Relaxed structures: KAgCO3

One point defect at a time was put into KAgCO3: C vacancy; O interstitial. The perfect cell has 24 atoms. Its lattice was held, and the atoms relaxed.

KAgCO3 (Pcca), relaxed in PBEsol (VASP):
{"group": "Pcca", "cell": {"a": 5.625, "b": 10.286, "c": 5.859}, "sites": [["Ag", "4d", 0.25, 0, 0.1344], ["C", "4c", 0, 0.2533, 0.75], ["K", "4c", 0, 0.3623, 0.25], ["O", "4c", 0, 0.3781, 0.75], ["O", "8f", 0.1499, 0.1933, 0.6174]]}

A neutral C vacancy in KAgCO3 (Pcca), 24-atom cell, spin-polarized, relaxed in r2SCAN (VASP):
23
Lattice="-5.6809 0 0 0 0 -5.8748 0 -10.2982 0" pbc="T T T"
O -4.87 -8.325 -5.208
O -3.652 -1.992 -5.205
Ag -4.264 -0.011 -5.065
C 0 -7.698 -4.406
K -2.84 -6.554 -4.406
O 0 -6.423 -4.406
O -2.84 -3.894 -4.406
K 0 -3.709 -4.406
C -2.84 -2.619 -4.406
Ag -1.417 -0.011 -3.747
O -0.811 -8.325 -3.604
O -2.029 -1.992 -3.607
O -3.621 -8.317 -2.299
Ag -4.234 -0.014 -2.11
O -5.243 -1.831 -2.017
C -2.84 -7.686 -1.469
K 0 -6.631 -1.469
O -2.84 -6.412 -1.469
O 0 -4.106 -1.469
K -2.84 -3.661 -1.469
O -0.438 -1.831 -0.92
Ag -1.447 -0.014 -0.827
O -2.06 -8.317 -0.638

A neutral C vacancy in KAgCO3 (Pcca), 24-atom cell, spin-polarized, relaxed in PBEsol (VASP):
23
Lattice="-5.6254 0 0 0 0 -5.8592 0 -10.2858 0" pbc="T T T"
O -4.788 -8.33 -5.179
O -3.681 -1.995 -5.14
Ag -4.217 -0.015 -5.034
C 0 -7.708 -4.394
K -2.813 -6.544 -4.394
O 0 -6.431 -4.394
O -2.813 -3.896 -4.394
K 0 -3.755 -4.394
C -2.813 -2.616 -4.394
Ag -1.409 -0.015 -3.755
O -0.837 -8.33 -3.61
O -1.945 -1.995 -3.649
O -3.613 -8.294 -2.283
Ag -4.19 -10.272 -2.087
O -5.137 -1.81 -1.958
C -2.813 -7.667 -1.465
K 0 -6.602 -1.465
O -2.813 -6.39 -1.465
O 0 -4.122 -1.465
K -2.813 -3.662 -1.465
O -0.488 -1.81 -0.972
Ag -1.435 -10.272 -0.843
O -2.012 -8.294 -0.646

A neutral O interstitial in KAgCO3 (Pcca), 24-atom cell, spin-polarized, relaxed in r2SCAN (VASP):
25
Lattice="-5.6809 0 0 0 0 -5.8748 0 -10.2982 0" pbc="T T T"
O -3.504 -1.853 -5.314
Ag -4.025 -10.102 -5.036
O -4.81 -8.131 -5
O -0.283 -0.544 -4.933
K -0.046 -3.506 -4.515
O -2.897 -3.804 -4.448
C -2.872 -2.525 -4.402
K -2.853 -6.448 -4.256
O -0.081 -6.28 -4.273
C -0.014 -7.557 -4.244
Ag -1.603 -10.187 -3.475
O -0.825 -8.195 -3.45
O -2.217 -1.947 -3.444
O -4.919 -2.033 -2.297
O -3.711 -8.331 -2.145
Ag -4.332 -0.038 -2.098
O -0.024 -4.002 -1.64
C -0.092 -2.723 -1.608
K -2.956 -3.815 -1.508
C -2.89 -7.741 -1.324
K -0.05 -6.597 -1.315
O -2.862 -6.466 -1.302
O -1.021 -2.188 -0.89
Ag -1.56 -0.16 -0.774
O -2.101 -8.406 -0.531

A neutral O interstitial in KAgCO3 (Pcca), 24-atom cell, spin-polarized, relaxed in PBEsol (VASP):
25
Lattice="-5.6254 0 0 0 0 -5.8592 0 -10.2858 0" pbc="T T T"
O -3.505 -1.87 -5.279
Ag -3.995 -10.124 -5.004
O -4.725 -8.153 -4.967
O -0.314 -0.528 -4.95
K -0.046 -3.492 -4.502
O -2.864 -3.822 -4.437
C -2.843 -2.539 -4.384
K -2.818 -6.449 -4.252
O -0.069 -6.296 -4.271
C -0.007 -7.579 -4.232
Ag -1.591 -10.199 -3.462
O -0.844 -8.204 -3.451
O -2.166 -1.968 -3.436
O -4.843 -2.002 -2.277
O -3.718 -8.31 -2.113
Ag -4.264 -0.024 -2.08
O -0.026 -3.967 -1.627
C -0.094 -2.684 -1.603
K -2.928 -3.81 -1.501
C -2.859 -7.724 -1.327
K -0.048 -6.572 -1.315
O -2.834 -6.444 -1.304
O -1.046 -2.151 -0.908
Ag -1.557 -0.137 -0.78
O -2.029 -8.381 -0.566
